Relaxed structures: TiMo5Al2

In TiMo5Al2, one Al atom in 8 was replaced by Si, Ge or Cd. All runs used one cell of 32 atoms, in which the atoms and the lattice relaxed.

Si substituting for Al in TiMo5Al2 (P-4m2), 1 in 8, relaxed in r2SCAN:
{"group": "Imm2", "cell": {"a": 9.933, "b": 9.934, "c": 9.833}, "sites": [["Al", "2a", 0, 0, 0.3742], ["Al", "2b", 0, 0.5, 0.3737], ["Al", "2b", 0, 0.5, 0.8737], ["Al", "8e", 0.25, 0.25, 0.6262], ["Mo", "4c", 0.2477, 0, 0.9997], ["Mo", "4c", 0.2497, 0.5, 0.9999], ["Mo", "4d", 0, 0.1248, 0.1219], ["Mo", "4d", 0, 0.125, 0.626], ["Mo", "4d", 0, 0.375, 0.1237], ["Mo", "4d", 0, 0.3752, 0.6234], ["Mo", "8e", 0.1248, 0.2478, 0.8763], ["Mo", "8e", 0.1249, 0.2497, 0.3763], ["Si", "2a", 0, 0, 0.8734], ["Ti", "4c", 0.2475, 0, 0.7503], ["Ti", "4c", 0.2499, 0.5, 0.7501]]}

Si substituting for Al in TiMo5Al2 (P-4m2), 1 in 8, relaxed in PBEsol:
{"group": "Imm2", "cell": {"a": 9.878, "b": 9.879, "c": 9.775}, "sites": [["Al", "2a", 0, 0, 0.8757], ["Al", "2b", 0, 0.5, 0.3763], ["Al", "2b", 0, 0.5, 0.8763], ["Al", "8e", 0.25, 0.25, 0.6239], ["Mo", "4c", 0.1249, 0, 0.1281], ["Mo", "4c", 0.1249, 0.5, 0.1266], ["Mo", "4c", 0.125, 0, 0.624], ["Mo", "4c", 0.1251, 0.5, 0.6264], ["Mo", "4d", 0, 0.2477, 0.2503], ["Mo", "4d", 0, 0.2503, 0.7501], ["Mo", "8e", 0.2478, 0.1248, 0.3737], ["Mo", "8e", 0.2497, 0.1248, 0.8737], ["Si", "2a", 0, 0, 0.3764], ["Ti", "4d", 0, 0.2475, 0.4997], ["Ti", "4d", 0, 0.2502, 0.9999]]}

Ge substituting for Al in TiMo5Al2 (P-4m2), 1 in 8, relaxed in r2SCAN:
{"group": "Imm2", "cell": {"a": 9.942, "b": 9.95, "c": 9.846}, "sites": [["Al", "2a", 0, 0, 0.3736], ["Al", "2b", 0, 0.5, 0.3738], ["Al", "2b", 0, 0.5, 0.874], ["Al", "8e", 0.25, 0.2499, 0.6263], ["Ge", "2a", 0, 0, 0.8727], ["Mo", "4c", 0.2493, 0, 0.0004], ["Mo", "4c", 0.2499, 0.5, 0], ["Mo", "4d", 0, 0.1255, 0.1233], ["Mo", "4d", 0, 0.1256, 0.6235], ["Mo", "4d", 0, 0.3751, 0.1241], ["Mo", "4d", 0, 0.3752, 0.6234], ["Mo", "8e", 0.1249, 0.2496, 0.3763], ["Mo", "8e", 0.1253, 0.2501, 0.8764], ["Ti", "4c", 0.2489, 0, 0.7502], ["Ti", "4c", 0.2496, 0.5, 0.75]]}

Ge substituting for Al in TiMo5Al2 (P-4m2), 1 in 8, relaxed in PBEsol:
{"group": "Imm2", "cell": {"a": 9.887, "b": 9.893, "c": 9.788}, "sites": [["Al", "2a", 0, 0, 0.3737], ["Al", "2b", 0, 0.5, 0.3738], ["Al", "2b", 0, 0.5, 0.8739], ["Al", "8e", 0.25, 0.2499, 0.6262], ["Ge", "2a", 0, 0, 0.8729], ["Mo", "4c", 0.2493, 0, 0.0004], ["Mo", "4c", 0.2498, 0.5, 0], ["Mo", "4d", 0, 0.1255, 0.1233], ["Mo", "4d", 0, 0.1255, 0.6237], ["Mo", "4d", 0, 0.375, 0.124], ["Mo", "4d", 0, 0.3751, 0.6233], ["Mo", "8e", 0.1248, 0.2496, 0.3763], ["Mo", "8e", 0.1251, 0.2499, 0.8764], ["Ti", "4c", 0.2488, 0, 0.7502], ["Ti", "4c", 0.2496, 0.5, 0.75]]}

Cd substituting for Al in TiMo5Al2 (P-4m2), 1 in 8, relaxed in r2SCAN:
{"group": "Imm2", "cell": {"a": 9.964, "b": 9.996, "c": 9.896}, "sites": [["Al", "2a", 0, 0, 0.3727], ["Al", "2b", 0, 0.5, 0.3737], ["Al", "2b", 0, 0.5, 0.8746], ["Al", "8e", 0.25, 0.2499, 0.626], ["Cd", "2a", 0, 0, 0.8735], ["Mo", "4c", 0.2446, 0.5, 0.5024], ["Mo", "4c", 0.2497, 0, 0.5015], ["Mo", "4d", 0, 0.1266, 0.6179], ["Mo", "4d", 0, 0.1271, 0.1272], ["Mo", "4d", 0, 0.3746, 0.6235], ["Mo", "4d", 0, 0.3748, 0.1245], ["Mo", "8e", 0.1257, 0.2499, 0.3762], ["Mo", "8e", 0.126, 0.2554, 0.8765], ["Ti", "4c", 0.2475, 0.5, 0.2493], ["Ti", "4c", 0.2499, 0, 0.2489]]}

Cd substituting for Al in TiMo5Al2 (P-4m2), 1 in 8, relaxed in PBEsol:
{"group": "Imm2", "cell": {"a": 9.909, "b": 9.937, "c": 9.835}, "sites": [["Al", "2a", 0, 0, 0.3731], ["Al", "2b", 0, 0.5, 0.3738], ["Al", "2b", 0, 0.5, 0.8746], ["Al", "8e", 0.25, 0.2499, 0.626], ["Cd", "2a", 0, 0, 0.8737], ["Mo", "4c", 0.2448, 0.5, 0.5021], ["Mo", "4c", 0.2497, 0, 0.5013], ["Mo", "4d", 0, 0.1265, 0.6184], ["Mo", "4d", 0, 0.127, 0.1272], ["Mo", "4d", 0, 0.3746, 0.6235], ["Mo", "4d", 0, 0.3748, 0.1243], ["Mo", "8e", 0.1254, 0.2499, 0.3762], ["Mo", "8e", 0.1257, 0.2551, 0.8764], ["Ti", "4c", 0.2478, 0.5, 0.2494], ["Ti", "4c", 0.2498, 0, 0.2491]]}
